Relaxed structures from a DFT study of an O vacancy near the interface of amorphous HfO2 on amorphous In2O3

They can include metastable forms and reference structures, such as a clean host or a free molecule. Learned potentials proposed many of the starting structures, and made any amorphous part.

A periodic cell (Hf40In52O157, charge +2), relaxed in r2SCAN:
249
Lattice="11 0 0 0 11 0 0 0 26.2338" pbc="T T T"
O 10.832 9.446 0.02
O 9.512 7.057 0.21
Hf 7.712 8.111 0.226
O 5.862 9.429 0.216
Hf 5.606 5.41 0.342
O 0.061 4.558 0.384
O 3.932 6.414 0.5
In 9.853 0.245 0.629
O 1.064 0.753 0.61
In 1.848 5.695 0.561
O 7.734 0.865 0.757
O 2.755 3.646 1.018
O 2.826 9.598 1.169
In 5.745 0.298 1.398
In 0.784 2.91 1.454
In 4.38 8.233 1.454
O 3.792 1.216 1.618
O 6.497 7.127 1.612
O 8.663 9.272 1.667
O 9.911 1.992 1.898
In 10.73 8.3 1.937
In 7.924 2.858 2.076
O 5.59 4.558 2.121
O 1.511 7.2 2.08
In 2.131 0.113 2.483
O 6.103 1.973 2.648
In 4.19 3.026 2.725
O 1.007 4.712 2.911
O 8.267 4.748 2.961
O 0.206 10.145 3.076
O 5.627 10.09 3.196
O 1.377 1.923 3.307
O 4.284 7.428 3.419
In 7.514 9.159 3.363
In 6.495 5.909 3.468
In 10.149 5.307 3.629
In 2.364 6.4 3.797
O 10.043 7.433 3.763
In 10.284 1.421 3.93
O 8.247 2.009 4.106
O 3.505 4.477 4.187
O 7.177 7.544 4.505
O 2.685 10.53 4.518
In 6.338 0.929 4.585
O 4.355 1.967 4.665
In 1.58 3.577 4.679
O 10.435 3.399 4.797
In 4.235 9.007 4.854
O 7.903 10.44 4.933
In 0.794 9.562 5.051
O 2.244 8.017 5.273
O 6.421 4.973 5.422
In 8.301 3.55 5.568
O 1.282 5.567 5.57
O 10.713 0.45 5.698
O 9.221 5.462 5.667
In 8.969 7.491 5.678
In 4.798 3.687 5.832
In 3.209 0.839 6.15
O 6.692 2.353 6.242
O 5.101 10.647 6.156
O 1.846 2.534 6.454
O 10.365 8.882 6.481
O 4.612 7.88 6.649
In 8.989 10.534 6.67
In 10.769 4.923 6.998
In 2.629 6.716 6.998
In 6.022 6.314 7.146
O 4.179 5.17 7.249
O 7.572 7.884 7.184
O 9.64 3.099 7.447
In 0.329 1.578 7.532
O 4.213 2.308 7.484
O 1.879 10.873 7.617
In 6.008 1.349 7.905
In 5.72 9.308 7.874
O 1.564 5.015 8.146
O 7.405 10.742 8.088
O 10.062 6.455 8.264
O 10.117 0.106 8.399
In 2.973 3.604 8.544
O 7.286 5.135 8.591
O 1.694 7.702 8.572
In 0.384 9.291 8.572
O 4.711 10.928 9.024
In 8.262 7.165 9.083
O 5.953 7.631 9.12
In 8.711 3.504 9.346
O 1.505 2.161 9.362
In 2.666 0.341 9.6
O 6.644 2.368 9.625
In 0.672 6.099 9.676
O 9.571 8.853 9.684
O 10.441 4.406 10.024
In 8.623 10.805 9.986
O 4.05 4.165 10.197
In 6.039 4.476 10.173
O 1.336 9.996 10.453
O 9.357 1.809 10.642
In 5.583 0.814 10.876
O 6.68 10.004 10.877
In 0.369 2.903 11.074
O 7.928 7.307 11.187
O 3.584 7.433 11.247
In 5.69 8 11.17
O 3.603 1.121 11.337
O 7.845 4.271 11.291
O 0.477 7.148 11.443
O 1.698 4.69 11.586
O 5.743 5.891 11.741
In 9.7 8.278 11.788
In 2.007 8.601 11.839
In 3.664 5.428 11.942
O 9.034 10.294 12.052
In 8.291 2.599 12.412
O 6.729 1.22 12.516
O 0.982 1.626 12.733
In 7.684 5.86 12.736
O 10.254 3.686 12.896
In 0.237 5.52 12.932
In 3.049 2.28 12.985
O 4.449 3.736 13.141
In 10.525 0.069 13.219
O 5.826 8.683 13.204
In 7.191 10.267 13.192
O 0.198 9.097 13.272
O 9.517 6.811 13.402
O 3.115 9.068 13.548
O 9.265 1.586 14.009
O 7.215 3.583 14.151
O 4.004 6.117 14.191
O 1.614 3.96 14.293
O 3.623 1.063 14.569
Hf 0.145 2.694 14.621
O 6.725 6.103 14.573
O 0.812 6.511 14.699
Hf 4.538 8.124 14.713
O 8.679 9.257 14.697
In 2.234 10.475 14.748
Hf 5.391 4.406 14.794
O 6.852 0.387 15.124
O 0.483 0.591 15.104
Hf 10.431 8.061 15.065
Hf 2.42 5.549 15.529
Hf 7.922 2.264 15.562
O 9.715 3.671 15.646
O 1.16 8.923 15.71
O 6.165 8.486 15.892
O 3.621 3.935 16.007
Hf 4.904 0.685 16.138
O 3.82 9.818 16.07
O 5.9 2.656 16.236
O 9.284 6.6 16.27
O 3.328 7.235 16.346
Hf 7.19 6.887 16.411
Hf 8.002 10.094 16.451
O 9.05 0.871 16.566
O 0.912 2.406 16.744
O 5.733 5.423 16.717
O 10.039 9.529 16.894
Hf 10.961 0.68 17.261
Hf 9.441 4.78 17.278
Hf 2.27 8.606 17.318
O 8.073 3.27 17.442
O 1.678 5.141 17.357
O 6.192 10.795 17.471
O 3.675 1.258 17.606
Hf 2.61 3.197 17.709
O 7.839 8.433 17.802
O 1.506 10.518 17.917
Hf 6.263 3.99 17.954
O 7.703 5.672 18.189
O 0.653 7.616 18.158
O 4.415 3.57 18.691
O 10.594 4.518 18.841
Hf 9.867 8.69 18.764
O 8.47 10.487 18.81
O 10.338 1.518 19.052
O 3.269 9.089 19.104
Hf 6.556 9.868 19.163
Hf 2.929 0.182 19.277
O 1.875 1.854 19.326
Hf 1.108 5.924 19.354
O 2.143 4.158 19.628
O 3.193 6.406 19.607
O 5.939 8.036 19.584
O 9.178 7.174 19.889
O 6.302 4.513 19.993
O 4.931 10.992 20.037
Hf 7.248 6.434 20.137
Hf 0.356 2.981 20.192
O 10.506 9.892 20.242
Hf 4.134 4.721 20.349
Hf 9.063 0.632 20.425
Hf 4.071 7.9 20.541
O 7.299 1.782 20.573
O 0.618 7.427 20.747
O 7.242 10.261 21.079
O 0.288 4.924 21.249
O 2.024 10.812 21.225
O 9.653 2.496 21.319
O 8.462 5.146 21.27
O 5.261 6.364 21.259
Hf 5.831 0.786 21.727
Hf 7.448 3.496 21.742
Hf 0.854 9.154 21.737
Hf 9.932 6.504 21.866
O 7.712 7.548 21.941
O 5.299 2.757 22.044
O 3.121 4.636 22.036
O 1.13 2.472 22.072
O 2.844 8.139 22.072
O 9.352 0.103 22.375
O 10.001 8.509 22.622
O 4.263 0.074 22.758
Hf 8.06 9.508 22.866
Hf 2.382 1.018 22.982
Hf 1.28 4.427 23.107
O 6.426 4.735 23.097
Hf 10.175 1.796 23.31
O 0.637 6.45 23.292
O 8.113 2.667 23.425
Hf 6.478 6.738 23.396
O 6.086 8.782 23.511
O 6.818 0.233 23.555
Hf 4.438 4.28 23.585
O 4.551 6.364 23.847
O 1.162 9.044 23.805
O 0.726 0.581 23.898
O 2.978 2.766 23.908
O 9.177 6.279 23.862
O 10.66 3.672 24.016
Hf 2.639 7.283 24.003
Hf 5.014 10.248 24.536
O 2.499 5.209 24.553
Hf 10.476 7.863 24.676
O 8.545 8.959 24.781
O 3.102 0.331 24.932
O 3.557 8.846 24.915
O 9.328 1.157 25.048
Hf 7.414 1.811 25.145
In 9.409 4.843 25.421
O 6.874 6.524 25.378
O 5.027 3.827 25.476
O 5.482 1.084 25.577
O 1.327 7.445 25.627
Hf 1.791 9.954 25.662
In 3.559 2.178 25.927
O 7.829 3.627 26.185

A periodic cell (Hf40In52O157, charge +2), relaxed in r2SCAN:
249
Lattice="11 0 0 0 11 0 0 0 26.2338" pbc="T T T"
O 9.5 7.084 0.188
Hf 7.682 8.132 0.168
O 5.88 9.452 0.15
Hf 5.584 5.443 0.317
O 0.031 4.581 0.381
In 1.841 5.707 0.516
O 3.925 6.454 0.533
In 9.825 0.257 0.643
O 1.03 0.782 0.614
O 7.702 0.899 0.769
O 2.722 3.656 1.017
O 2.813 9.599 1.161
In 5.712 0.304 1.369
In 0.745 2.918 1.433
In 4.416 8.283 1.501
O 3.768 1.231 1.612
O 6.48 7.147 1.586
O 8.63 9.302 1.621
O 9.861 2.02 1.928
In 10.696 8.296 1.884
O 1.464 7.18 2.049
In 7.868 2.887 2.079
O 5.606 4.526 2.083
In 2.093 0.117 2.466
O 6.091 1.916 2.695
In 4.189 3.026 2.706
O 0.957 4.693 2.911
O 8.206 4.771 2.98
O 5.47 9.907 3.01
O 0.181 10.126 3.037
O 1.321 1.921 3.304
In 7.436 9.186 3.28
O 4.288 7.341 3.437
In 6.389 5.941 3.456
In 10.101 5.318 3.582
In 2.346 6.392 3.739
O 9.993 7.436 3.706
In 10.239 1.498 3.962
O 3.502 4.474 4.147
O 8.216 2.104 4.171
O 7.095 7.594 4.457
O 2.642 10.553 4.51
In 1.594 3.567 4.64
In 6.331 1.001 4.659
O 4.339 1.99 4.678
In 4.197 9.002 4.814
O 10.434 3.461 4.89
O 7.838 10.47 4.862
In 0.746 9.566 5.008
O 2.212 8.035 5.201
O 6.381 5.011 5.428
O 1.327 5.58 5.525
In 8.226 3.646 5.612
In 8.882 7.543 5.571
O 10.65 0.463 5.693
O 9.198 5.529 5.651
In 4.76 3.708 5.843
In 3.187 0.847 6.147
O 5.073 10.64 6.083
O 6.661 2.403 6.318
O 1.815 2.54 6.432
O 10.3 8.879 6.436
O 4.562 7.905 6.644
In 8.928 10.537 6.641
In 10.802 4.893 6.842
In 2.621 6.734 6.918
O 7.55 7.916 7.139
O 4.124 5.195 7.216
In 5.966 6.34 7.182
In 0.284 1.617 7.53
O 4.171 2.322 7.496
O 9.683 3.179 7.545
O 1.845 10.909 7.617
In 5.665 9.371 7.845
In 5.989 1.433 8.017
O 1.499 5.011 8.118
O 7.369 10.786 8.066
O 10.069 0.129 8.378
O 9.822 6.035 8.438
O 1.539 7.71 8.391
In 0.399 9.41 8.533
In 2.938 3.635 8.559
O 7.201 5.159 8.599
O 4.677 10.935 9.019
In 8.185 7.261 9.056
O 5.942 7.7 9.092
O 1.469 2.174 9.352
In 8.999 4.005 9.395
In 2.671 0.382 9.611
In 0.619 6.203 9.559
O 9.616 8.82 9.617
O 6.472 2.316 9.802
In 8.608 10.884 9.983
O 4.039 4.335 10.117
In 6.058 4.39 10.206
O 1.388 9.959 10.406
O 10.681 4.567 10.502
O 9.388 1.921 10.582
O 6.667 10.03 10.866
In 5.508 0.805 10.996
In 0.392 2.723 11.152
O 3.604 7.419 11.23
O 7.948 7.354 11.166
In 5.698 8.009 11.16
O 7.926 4.315 11.271
O 3.533 1.188 11.37
O 0.608 7.081 11.418
O 5.793 5.894 11.714
In 9.777 8.257 11.717
In 2.049 8.607 11.849
O 1.95 4.252 11.938
In 3.727 5.426 11.963
O 9.076 10.274 11.989
In 8.331 2.599 12.393
O 6.798 1.193 12.536
In 7.704 5.898 12.719
O 0.943 1.479 12.826
In 0.261 5.394 12.781
In 2.962 2.452 13.017
O 10.28 3.59 12.994
O 4.587 3.709 13.129
O 5.858 8.665 13.194
O 0.236 9.033 13.212
In 7.235 10.242 13.181
O 9.573 6.778 13.322
In 10.441 10.953 13.375
O 3.158 9.082 13.54
O 9.23 1.528 14.033
O 7.271 3.578 14.149
O 4.027 6.102 14.179
O 1.655 3.818 14.473
O 3.62 1.104 14.552
O 6.763 6.098 14.562
O 0.857 6.414 14.579
Hf 0.144 2.613 14.684
Hf 4.562 8.118 14.718
O 8.791 9.3 14.661
In 2.256 10.499 14.722
Hf 5.445 4.388 14.785
Hf 10.492 7.942 14.988
O 6.858 0.347 15.126
O 0.473 0.52 15.19
Hf 2.448 5.505 15.522
Hf 7.929 2.239 15.565
O 9.714 3.613 15.688
O 1.172 8.863 15.659
O 6.223 8.482 15.862
O 3.686 3.938 16.041
O 3.836 9.806 16.041
Hf 4.909 0.682 16.104
O 5.918 2.64 16.221
O 9.319 6.564 16.228
O 3.352 7.219 16.332
Hf 7.226 6.87 16.404
Hf 8.026 10.074 16.45
O 9.044 0.856 16.594
O 5.765 5.433 16.716
O 0.911 2.359 16.813
O 10.066 9.547 16.939
Hf 10.952 0.629 17.308
Hf 9.453 4.747 17.289
Hf 2.274 8.584 17.292
O 1.704 5.122 17.359
O 8.068 3.252 17.469
O 6.192 10.771 17.46
O 3.677 1.229 17.59
Hf 2.627 3.163 17.708
O 7.87 8.408 17.795
Hf 6.261 3.982 17.941
O 1.528 10.476 17.908
O 0.678 7.582 18.144
O 7.737 5.667 18.177
O 4.439 3.505 18.715
O 10.618 4.502 18.845
Hf 9.898 8.672 18.767
O 8.455 10.471 18.828
O 10.327 1.509 19.08
O 3.284 9.046 19.097
Hf 6.546 9.857 19.151
Hf 2.937 0.153 19.264
O 1.878 1.812 19.341
Hf 1.155 5.892 19.35
O 2.163 4.107 19.64
O 3.242 6.318 19.617
O 5.937 8.013 19.567
O 9.192 7.157 19.888
O 4.93 0.002 20.019
O 6.327 4.526 19.967
Hf 7.261 6.444 20.108
Hf 0.359 2.965 20.189
O 10.517 9.896 20.23
Hf 9.038 0.64 20.427
Hf 4.183 4.601 20.405
Hf 4.074 7.832 20.524
O 7.286 1.808 20.571
O 0.632 7.421 20.719
O 7.204 10.288 21.074
O 0.291 4.921 21.247
O 2.026 10.803 21.227
O 9.637 2.511 21.324
O 8.45 5.164 21.29
O 5.308 6.342 21.299
Hf 5.802 0.819 21.688
Hf 7.446 3.518 21.732
Hf 0.863 9.149 21.713
Hf 9.942 6.511 21.848
O 5.193 2.845 21.894
O 7.706 7.577 21.914
O 1.114 2.476 22.078
O 3.086 4.705 22.061
O 2.854 8.127 22.054
O 9.335 0.109 22.368
O 10 8.516 22.596
O 4.251 0.123 22.746
Hf 8.039 9.515 22.844
Hf 2.357 1.022 22.975
Hf 1.26 4.435 23.107
O 6.402 4.7 23.126
Hf 10.153 1.801 23.312
O 0.63 6.463 23.285
Hf 6.468 6.726 23.341
O 8.08 2.661 23.413
O 6.787 0.25 23.532
O 6.082 8.776 23.504
Hf 4.403 4.304 23.597
O 9.165 6.298 23.843
O 1.16 9.06 23.777
O 0.703 0.593 23.903
O 2.954 2.781 23.9
O 4.546 6.37 23.875
O 10.63 3.681 24.013
Hf 2.635 7.297 23.982
Hf 5.009 10.262 24.51
O 2.475 5.224 24.573
Hf 10.467 7.887 24.648
O 8.55 8.986 24.755
O 3.084 0.342 24.928
O 3.546 8.864 24.883
O 9.304 1.169 25.056
Hf 7.395 1.828 25.143
O 6.868 6.528 25.347
In 9.384 4.867 25.407
O 4.987 3.844 25.486
O 5.46 1.106 25.566
O 1.322 7.483 25.608
Hf 1.784 9.948 25.648
In 3.525 2.191 25.918
O 7.81 3.641 26.177
O 10.82 9.471 26.231

A periodic cell (Hf40In52O157, charge +2), relaxed in r2SCAN:
249
Lattice="11 0 0 0 11 0 0 0 26.2338" pbc="T T T"
O 10.822 9.442 0.011
O 9.504 7.055 0.206
Hf 7.701 8.103 0.213
O 5.852 9.423 0.212
Hf 5.606 5.401 0.328
O 0.044 4.548 0.375
In 1.841 5.677 0.535
O 3.928 6.397 0.496
In 9.838 0.235 0.638
O 1.048 0.753 0.607
O 7.72 0.862 0.76
O 2.74 3.633 1.013
O 2.812 9.592 1.163
In 5.732 0.289 1.395
In 0.765 2.897 1.44
In 4.366 8.223 1.432
O 3.781 1.209 1.617
O 6.486 7.118 1.597
O 8.65 9.269 1.656
O 9.89 1.988 1.911
In 10.72 8.284 1.917
In 7.905 2.861 2.069
O 5.598 4.543 2.109
O 1.5 7.178 2.056
In 2.114 0.107 2.476
O 6.097 1.958 2.655
In 4.192 3.022 2.711
O 0.984 4.689 2.898
O 8.261 4.763 2.914
O 0.195 10.129 3.053
O 5.609 10.088 3.197
O 1.349 1.912 3.303
O 4.28 7.427 3.403
In 7.502 9.168 3.352
In 6.489 5.911 3.453
In 10.133 5.305 3.599
In 2.363 6.398 3.767
O 10.053 7.432 3.759
In 10.263 1.449 3.949
O 8.233 2.052 4.124
O 3.507 4.478 4.16
O 7.176 7.546 4.486
O 2.662 10.538 4.519
In 6.322 0.934 4.594
In 1.597 3.565 4.649
O 4.338 1.971 4.664
In 4.219 9.014 4.835
O 10.448 3.414 4.856
O 7.898 10.462 4.912
In 0.768 9.549 5.022
O 2.232 8.02 5.24
O 6.405 4.975 5.417
O 1.306 5.567 5.534
In 8.261 3.566 5.596
O 9.194 5.463 5.619
O 10.694 0.45 5.698
In 8.959 7.488 5.669
In 4.781 3.687 5.83
O 5.082 10.646 6.148
In 3.197 0.841 6.153
O 6.668 2.351 6.26
O 1.833 2.541 6.445
O 10.348 8.885 6.47
O 4.592 7.887 6.638
In 8.966 10.531 6.666
In 10.78 4.878 6.888
In 2.621 6.717 6.958
In 5.998 6.322 7.144
O 4.155 5.178 7.224
O 7.551 7.9 7.162
In 0.312 1.587 7.526
O 4.192 2.315 7.492
O 9.637 3.117 7.486
O 1.866 10.893 7.63
In 5.995 1.373 7.946
In 5.692 9.326 7.867
O 1.521 5.015 8.121
O 7.39 10.748 8.088
O 9.962 6.355 8.191
O 10.095 0.114 8.397
In 2.944 3.62 8.543
O 1.643 7.715 8.495
In 0.406 9.356 8.546
O 7.273 5.136 8.592
O 4.696 10.933 9.035
In 8.227 7.186 9.061
O 5.945 7.646 9.106
O 1.475 2.168 9.352
In 8.783 3.608 9.386
In 2.666 0.369 9.621
In 0.566 6.178 9.55
O 6.603 2.361 9.676
O 9.612 8.817 9.659
In 8.614 10.804 9.986
O 4.039 4.257 10.146
In 6.041 4.448 10.177
O 10.502 4.474 10.19
O 1.364 9.972 10.438
O 9.36 1.837 10.623
In 5.551 0.826 10.92
O 6.665 10.01 10.871
In 0.365 2.826 11.103
O 7.948 7.312 11.169
O 3.591 7.413 11.239
In 5.694 8 11.162
O 3.574 1.2 11.342
O 7.859 4.268 11.295
O 0.557 7.038 11.429
O 5.77 5.896 11.725
In 9.749 8.236 11.756
In 2.018 8.579 11.837
O 1.857 4.347 11.85
In 3.698 5.424 11.951
O 9.048 10.258 12.021
In 8.299 2.59 12.424
O 6.757 1.196 12.52
In 7.697 5.868 12.727
O 0.939 1.548 12.775
O 10.253 3.637 12.937
In 0.269 5.438 12.901
In 2.961 2.422 12.976
O 4.523 3.729 13.137
O 5.837 8.662 13.197
O 0.213 9.044 13.228
In 7.206 10.244 13.179
In 10.481 0.002 13.283
O 9.549 6.778 13.371
O 3.13 9.075 13.531
O 9.238 1.542 14.025
O 7.234 3.562 14.161
O 4.008 6.112 14.188
O 1.603 3.893 14.419
O 3.6 1.115 14.547
O 6.746 6.082 14.57
Hf 0.126 2.638 14.658
O 0.837 6.474 14.658
Hf 4.539 8.123 14.71
O 8.725 9.268 14.671
In 2.247 10.501 14.713
Hf 5.414 4.388 14.794
Hf 10.452 8.009 15.041
O 6.841 0.358 15.118
O 0.464 0.543 15.144
Hf 2.435 5.53 15.537
Hf 7.913 2.237 15.575
O 9.697 3.627 15.669
O 1.165 8.909 15.673
O 6.189 8.476 15.87
O 3.646 3.932 16.026
O 3.824 9.818 16.036
Hf 4.891 0.684 16.106
O 5.9 2.642 16.235
O 9.292 6.573 16.255
O 3.337 7.232 16.345
Hf 7.197 6.868 16.409
Hf 7.997 10.068 16.441
O 9.035 0.845 16.58
O 5.739 5.419 16.723
O 0.898 2.369 16.78
O 10.04 9.509 16.9
Hf 10.946 0.641 17.279
Hf 9.433 4.753 17.285
Hf 2.258 8.599 17.299
O 1.685 5.128 17.361
O 8.061 3.246 17.465
O 6.18 10.779 17.46
O 3.666 1.237 17.592
Hf 2.61 3.172 17.706
O 7.84 8.412 17.796
O 1.504 10.494 17.92
Hf 6.253 3.976 17.954
O 0.656 7.598 18.143
O 7.709 5.657 18.189
O 4.414 3.534 18.704
O 10.595 4.501 18.841
Hf 9.867 8.672 18.762
O 8.463 10.468 18.813
O 10.332 1.5 19.065
O 3.275 9.068 19.088
Hf 6.546 9.86 19.152
Hf 2.931 0.164 19.269
O 1.879 1.833 19.339
Hf 1.115 5.904 19.344
O 2.142 4.136 19.628
O 3.2 6.376 19.606
O 5.936 8.024 19.578
O 9.175 7.157 19.888
O 6.299 4.508 19.989
O 4.926 10.985 20.033
Hf 7.244 6.427 20.13
Hf 0.353 2.963 20.19
O 10.502 9.88 20.237
Hf 9.051 0.621 20.426
Hf 4.136 4.689 20.357
Hf 4.067 7.879 20.529
O 7.291 1.777 20.572
O 0.615 7.415 20.73
O 7.228 10.256 21.076
O 0.284 4.91 21.246
O 2.021 10.794 21.223
O 9.644 2.487 21.322
O 8.453 5.139 21.274
O 5.265 6.353 21.267
Hf 5.821 0.782 21.719
Hf 7.443 3.489 21.74
Hf 0.851 9.139 21.725
Hf 9.931 6.492 21.857
O 7.703 7.544 21.934
O 5.277 2.761 22.02
O 3.109 4.636 22.04
O 1.12 2.458 22.073
O 2.842 8.125 22.062
O 9.344 0.091 22.374
O 9.995 8.497 22.613
O 4.255 0.07 22.755
Hf 8.05 9.496 22.859
Hf 2.371 1.005 22.976
Hf 1.27 4.416 23.102
O 6.417 4.716 23.105
Hf 10.165 1.784 23.311
O 0.636 6.444 23.28
O 8.101 2.653 23.422
Hf 6.46 6.726 23.376
O 6.077 8.771 23.511
O 6.806 0.225 23.552
Hf 4.428 4.268 23.583
O 4.539 6.351 23.847
O 1.157 9.037 23.794
O 0.717 0.571 23.901
O 2.968 2.754 23.902
O 9.178 6.271 23.857
O 10.648 3.662 24.012
Hf 2.631 7.274 23.992
Hf 5.005 10.241 24.53
O 2.484 5.198 24.555
Hf 10.467 7.857 24.665
O 8.54 8.954 24.774
O 3.093 0.321 24.928
O 3.548 8.835 24.911
O 9.319 1.15 25.053
Hf 7.404 1.798 25.142
In 9.394 4.834 25.411
O 6.868 6.518 25.362
O 5.012 3.814 25.475
O 5.471 1.074 25.575
O 1.317 7.44 25.616
Hf 1.779 9.945 25.651
In 3.545 2.167 25.921
O 7.811 3.621 26.174

A periodic cell (Hf40In52O157, charge +1, net moment 1 μB), relaxed in r2SCAN:
249
Lattice="11 0 0 0 11 0 0 0 26.2338" pbc="T T T"
O 5.893 9.438 0.119
O 9.502 7.062 0.174
Hf 7.678 8.12 0.174
Hf 5.585 5.436 0.321
O 0.044 4.563 0.359
In 1.847 5.694 0.526
O 3.926 6.448 0.522
O 1.027 0.769 0.606
In 9.826 0.243 0.653
O 7.705 0.87 0.755
O 2.723 3.643 1.013
O 2.813 9.59 1.147
In 5.716 0.288 1.362
In 0.741 2.91 1.438
In 4.414 8.272 1.516
O 3.77 1.218 1.608
O 6.469 7.13 1.569
O 8.634 9.277 1.616
O 9.848 2.015 1.929
In 10.704 8.281 1.887
O 1.481 7.175 2.043
In 7.862 2.908 2.086
O 5.614 4.508 2.079
In 2.092 0.107 2.464
O 6.101 1.897 2.683
In 4.195 3.012 2.708
O 0.954 4.686 2.903
O 8.218 4.823 2.893
O 5.45 9.856 2.959
O 0.183 10.114 3.018
O 1.311 1.911 3.298
In 7.436 9.206 3.285
O 4.298 7.311 3.444
In 6.394 5.938 3.457
In 10.094 5.307 3.588
In 2.346 6.383 3.745
O 10.028 7.429 3.718
In 10.22 1.511 3.972
O 3.504 4.462 4.143
O 8.205 2.169 4.183
O 7.11 7.598 4.444
O 2.643 10.548 4.501
In 1.6 3.557 4.636
In 6.343 1.027 4.673
O 4.35 1.985 4.678
In 4.197 8.99 4.812
O 7.854 10.508 4.841
O 10.446 3.465 4.9
In 0.741 9.56 4.998
O 2.214 8.031 5.198
O 6.388 5.004 5.427
O 1.342 5.572 5.53
In 8.892 7.546 5.568
O 10.648 0.461 5.688
In 8.233 3.642 5.693
O 9.197 5.529 5.654
In 4.76 3.705 5.848
In 3.193 0.835 6.146
O 5.078 10.627 6.077
O 6.658 2.4 6.347
O 1.823 2.535 6.431
O 10.309 8.878 6.448
O 4.562 7.894 6.645
In 8.925 10.531 6.645
In 10.812 4.897 6.841
In 2.627 6.734 6.922
O 7.549 7.916 7.134
O 4.127 5.185 7.227
In 5.97 6.334 7.178
In 0.288 1.613 7.525
O 4.172 2.308 7.503
O 9.677 3.185 7.549
O 1.848 10.907 7.623
In 5.661 9.363 7.842
In 5.986 1.422 8.039
O 1.497 5.007 8.128
O 7.37 10.775 8.085
O 10.072 0.132 8.382
O 9.824 6.032 8.446
O 1.552 7.712 8.404
In 0.402 9.41 8.525
In 2.942 3.63 8.555
O 7.206 5.15 8.601
O 4.676 10.921 9.039
In 8.185 7.267 9.053
O 5.946 7.694 9.097
O 1.468 2.175 9.358
In 9.005 4.019 9.404
In 2.668 0.381 9.614
In 0.622 6.209 9.562
O 9.619 8.818 9.622
O 6.468 2.307 9.826
In 8.611 10.883 9.983
O 4.037 4.323 10.126
In 6.059 4.384 10.204
O 1.376 9.964 10.417
O 10.683 4.58 10.526
O 9.394 1.917 10.599
O 6.657 10.017 10.901
In 5.502 0.796 11.01
In 0.394 2.721 11.15
O 3.604 7.412 11.237
O 7.948 7.352 11.171
In 5.694 8.004 11.162
O 7.926 4.313 11.284
O 3.524 1.174 11.389
O 0.613 7.081 11.428
O 5.791 5.887 11.718
In 9.78 8.252 11.715
In 2.052 8.609 11.843
O 1.951 4.242 11.955
In 3.726 5.417 11.961
O 9.072 10.267 11.995
In 8.325 2.591 12.396
O 6.792 1.187 12.555
In 7.702 5.9 12.718
O 0.942 1.477 12.831
In 0.253 5.39 12.775
In 2.962 2.444 13.021
O 10.28 3.583 13.008
O 4.588 3.7 13.138
O 5.856 8.642 13.211
O 0.23 9.031 13.224
In 7.23 10.226 13.176
O 9.573 6.774 13.327
In 10.452 10.959 13.352
O 3.154 9.069 13.546
O 9.227 1.516 14.038
O 7.269 3.565 14.164
O 4.025 6.089 14.187
O 1.66 3.799 14.488
O 3.616 1.093 14.561
O 6.764 6.085 14.567
O 0.853 6.4 14.585
Hf 0.142 2.604 14.685
Hf 4.558 8.102 14.72
O 8.77 9.265 14.675
In 2.25 10.487 14.722
Hf 5.445 4.377 14.789
Hf 10.487 7.935 14.989
O 6.854 0.33 15.133
O 0.468 0.508 15.191
Hf 2.443 5.492 15.523
Hf 7.926 2.222 15.567
O 9.714 3.595 15.697
O 1.172 8.851 15.663
O 6.206 8.462 15.882
O 3.828 9.793 16.048
Hf 4.907 0.666 16.106
O 3.688 3.928 16.051
O 5.915 2.623 16.227
O 9.319 6.549 16.234
O 3.348 7.201 16.341
Hf 7.225 6.857 16.406
Hf 8.023 10.058 16.451
O 9.042 0.84 16.598
O 5.764 5.42 16.721
O 0.912 2.342 16.821
O 10.066 9.53 16.936
Hf 10.951 0.612 17.305
Hf 9.45 4.734 17.292
Hf 2.275 8.573 17.292
O 1.697 5.106 17.358
O 8.066 3.236 17.473
O 6.189 10.757 17.465
O 3.676 1.214 17.593
Hf 2.627 3.149 17.709
O 7.872 8.394 17.797
Hf 6.258 3.965 17.942
O 1.524 10.464 17.916
O 0.677 7.569 18.144
O 7.735 5.652 18.179
O 4.439 3.486 18.719
O 10.615 4.487 18.847
Hf 9.899 8.656 18.766
O 8.458 10.457 18.825
O 10.332 1.493 19.079
O 3.285 9.032 19.098
Hf 6.548 9.841 19.151
Hf 2.938 0.139 19.267
Hf 1.152 5.879 19.349
O 1.885 1.799 19.351
O 2.163 4.096 19.636
O 3.238 6.307 19.614
O 5.938 7.998 19.566
O 9.193 7.141 19.884
O 6.328 4.508 19.967
O 4.932 10.983 20.02
Hf 7.261 6.426 20.109
Hf 0.362 2.95 20.19
O 10.516 9.88 20.229
Hf 9.041 0.625 20.426
Hf 4.182 4.591 20.403
Hf 4.075 7.818 20.523
O 7.288 1.791 20.565
O 0.632 7.406 20.718
O 7.21 10.273 21.069
O 0.293 4.907 21.244
O 2.027 10.787 21.226
O 9.639 2.495 21.321
O 8.454 5.144 21.282
O 5.303 6.323 21.288
Hf 5.806 0.803 21.691
Hf 7.447 3.5 21.729
Hf 0.864 9.133 21.713
Hf 9.941 6.494 21.848
O 5.199 2.825 21.895
O 7.708 7.556 21.909
O 2.852 8.111 22.05
O 1.117 2.462 22.075
O 3.086 4.685 22.056
O 9.336 0.093 22.365
O 9.999 8.5 22.591
O 4.251 0.111 22.74
Hf 8.039 9.498 22.842
Hf 2.36 1.01 22.974
Hf 1.26 4.42 23.108
O 6.403 4.689 23.114
Hf 10.153 1.786 23.314
O 0.629 6.446 23.282
Hf 6.473 6.713 23.346
O 8.076 2.636 23.405
O 6.79 0.228 23.527
O 6.074 8.761 23.48
Hf 4.404 4.293 23.597
O 9.162 6.28 23.833
O 1.159 9.044 23.772
O 0.704 0.577 23.895
O 2.954 2.769 23.897
O 4.548 6.36 23.864
O 10.624 3.67 24.003
Hf 2.635 7.283 23.983
Hf 5.011 10.244 24.509
O 2.481 5.211 24.565
Hf 10.465 7.873 24.648
O 8.542 8.961 24.745
O 3.084 0.33 24.921
O 3.545 8.853 24.871
O 9.312 1.156 25.055
Hf 7.399 1.812 25.148
O 6.874 6.508 25.34
In 9.382 4.864 25.415
O 4.989 3.836 25.481
O 5.459 1.096 25.556
O 1.322 7.465 25.603
Hf 1.782 9.938 25.647
In 3.526 2.179 25.918
O 7.811 3.623 26.164
O 10.816 9.455 26.217
